Relaxed structures: P63mc CuI(10-10) on R-3c Al2O3(0001)

2 cells of CuI(10-10) on 3 of Al2O3(0001), with [1-213] along [10-10]; the film is strained by +2.3% and −2.5% in the plane and +0.4% along its normal. The learned potential PET-MAD placed the film on the substrate, for up to three pairs of terminations. DFT then relaxed up to 6 Å on each side of the interface, with the rest of the substrate held and the rest of the film rigid, and the same atoms of each slab alone.

The interface (48 Al, 20 Cu, 20 I and 72 O atoms), relaxed in r2SCAN+rVV10:
160
Lattice="0 8.2256 0 -7.1236 -4.1128 0 0 0 48" pbc="T T F"
Al -2.374 -1.37 7.047
Al -4.748 2.742 7.047
Al 0.001 2.742 7.047
O -6.32 -2.845 7.24
O -4.053 -1.332 7.239
O -6.249 0.062 7.24
O -1.5 0.062 7.24
O -3.945 1.268 7.24
O -6.427 2.781 7.239
O -1.678 2.781 7.239
O -3.874 4.175 7.24
O -1.571 5.381 7.24
Al -2.374 1.37 8.123
Al -4.749 5.483 8.123
Al 0 5.483 8.123
Al -4.749 0 8.386
Al 0 0 8.386
Al -2.374 4.112 8.386
O -5.489 -1.463 9.386
O -3.112 0.089 9.387
O -5.646 1.371 9.388
O -0.896 1.371 9.388
O -3.115 2.649 9.386
O -5.486 4.202 9.387
O -0.737 4.202 9.387
O -3.271 5.484 9.388
O -0.74 6.762 9.386
Al -4.749 2.741 10.261
Al 0 2.741 10.261
Al -2.374 6.854 10.261
Al -4.749 -2.742 10.718
Al -2.375 1.371 10.718
Al 0 5.484 10.718
O -6.396 -2.631 11.564
O -3.829 -1.371 11.564
O -6.396 -0.111 11.564
O -1.647 -0.111 11.564
O -4.022 1.482 11.564
O -6.203 2.742 11.564
O -1.454 2.742 11.564
O -4.022 4.001 11.564
O -1.647 5.595 11.564
Al -4.749 0 12.402
Al 0 0 12.402
Al -2.374 4.113 12.402
Al -2.374 -1.371 12.884
Al -4.749 2.742 12.884
Al 0 2.742 12.884
O -5.476 -1.259 13.723
O -3.295 0 13.723
O -5.476 1.26 13.723
O -0.727 1.259 13.723
O -3.102 2.853 13.723
O -5.669 4.113 13.723
O -0.92 4.113 13.723
O -3.102 5.372 13.723
O -0.727 6.966 13.723
Al -4.749 -2.742 14.561
Al -2.374 1.371 14.561
Al 0 5.484 14.561
Al -4.749 0 15.043
Al 0 0 15.043
Al -2.374 4.113 15.043
O -6.203 -2.742 15.881
O -4.022 -1.482 15.881
O -6.396 0.111 15.881
O -1.647 0.111 15.881
O -3.829 1.371 15.881
O -6.396 2.63 15.881
O -1.647 2.631 15.881
O -4.022 4.224 15.881
O -1.454 5.484 15.881
Al -2.374 -1.371 16.719
Al -4.749 2.742 16.719
Al 0 2.742 16.719
Al -4.749 -2.742 17.202
Al -2.374 1.371 17.202
Al 0 5.484 17.202
O -5.669 -1.371 18.04
O -3.102 -0.111 18.04
O -5.476 1.482 18.04
O -0.727 1.482 18.04
O -3.295 2.742 18.04
O -5.476 4.001 18.04
O -0.727 4.001 18.04
O -3.102 5.595 18.04
O -0.92 6.855 18.04
Al -4.745 0.002 18.89
Al -0.001 0.003 18.871
Al -2.376 4.108 18.877
Al -7.121 -1.377 19.357
Al -2.385 -1.371 19.35
Al -4.742 2.75 19.357
O -6.38 -2.851 20.189
O -4.02 -1.271 20.219
O -6.222 0.015 20.221
O -1.482 -0.012 20.214
O -4.027 1.276 20.229
O -6.396 2.829 20.209
O -1.633 2.847 20.206
O -3.841 4.13 20.201
O -1.624 5.384 20.217
Al -7.115 1.371 21.117
Al -4.761 -2.737 21.205
Al -2.376 1.373 21.206
Al -7.12 -4.105 21.456
Al -4.77 0.013 21.507
Al -2.366 4.106 21.465
O -5.473 -1.406 22.347
O -0.881 1.298 22.309
O -3.064 2.7 22.314
O -5.562 4.202 22.34
O -3.204 0.12 22.386
O -0.767 4.191 22.418
O -3.238 5.42 22.355
O -0.735 6.794 22.365
O -5.645 1.362 22.453
Al -2.43 -1.349 22.685
Al -7.119 -1.454 22.819
Al -4.7 2.792 22.763
Cu -0.256 5.509 23.916
I -3.817 3.668 25.299
Cu -2.348 5.793 25.336
I -0.003 2.142 25.451
I -3.664 -0.396 26.073
I -7.102 1.791 26.34
Cu -2.372 1.765 26.33
Cu -6.084 4.138 26.435
Cu -4.129 -1.072 28.538
I -1.958 2.73 28.744
I -5.452 4.899 28.815
Cu -0.675 4.95 28.755
Cu -0.636 0.885 29.942
Cu -4.198 2.942 29.942
I -5.497 0.698 29.952
I -1.935 6.867 29.952
Cu -5.982 -0.143 32.362
I -0.153 1.725 32.354
I -3.715 3.781 32.354
Cu -2.421 6.026 32.362
I -3.716 -0.33 33.618
Cu -2.417 1.913 33.608
Cu -5.979 3.97 33.608
I -0.154 5.839 33.618
Cu -4.201 -1.172 36.028
I -1.934 2.753 36.02
I -5.495 4.81 36.02
Cu -0.64 4.998 36.028
I -5.465 0.758 37.194
I -1.904 6.927 37.194
Cu -0.581 0.918 37.494
Cu -4.142 2.974 37.494
Cu -2.754 1.826 39.563
Cu -6.315 3.883 39.563
Cu -5.878 0.183 39.675
I -0.192 2.093 39.747
I -3.754 4.149 39.747
Cu -2.316 6.352 39.675
I -3.666 -0.095 40.923
I -0.104 6.074 40.923

The strained slab of P63mc CuI(10-10) alone (20 Cu and 20 I atoms), relaxed in r2SCAN+rVV10:
40
Lattice="0 8.2256 0 -7.1236 -4.1128 0 0 0 30.24" pbc="T T F"
I -7.012 -2.084 7.174
I -3.455 4.046 7.234
Cu -0.915 4.159 8.169
I -3.715 0.057 8.302
Cu -2.116 2.045 8.529
I -6.986 2.299 8.482
Cu -4.914 -2.51 8.61
Cu -2.435 6.077 8.628
Cu -4.061 -1.08 10.596
Cu -0.639 5.133 10.579
I -1.865 2.863 10.96
I -5.424 4.935 11.003
I -5.479 0.73 12.11
Cu -0.619 0.917 12.101
Cu -4.181 2.973 12.101
I -1.918 6.899 12.11
Cu -5.965 -0.112 14.521
I -0.135 1.757 14.512
I -3.697 3.813 14.512
Cu -2.403 6.057 14.521
I -3.699 -0.298 15.777
Cu -2.4 1.945 15.767
Cu -5.962 4.001 15.767
I -0.137 5.871 15.777
Cu -4.184 -1.14 18.187
I -1.916 2.785 18.179
I -5.478 4.841 18.179
Cu -0.622 5.029 18.187
I -5.448 0.789 19.352
I -1.886 6.958 19.352
Cu -0.563 0.949 19.652
Cu -4.125 3.006 19.652
Cu -2.736 1.858 21.722
Cu -6.298 3.914 21.722
Cu -5.861 0.214 21.834
Cu -2.299 6.383 21.834
I -0.174 2.124 21.906
I -3.736 4.181 21.906
I -3.648 -0.064 23.082
I -0.086 6.105 23.082
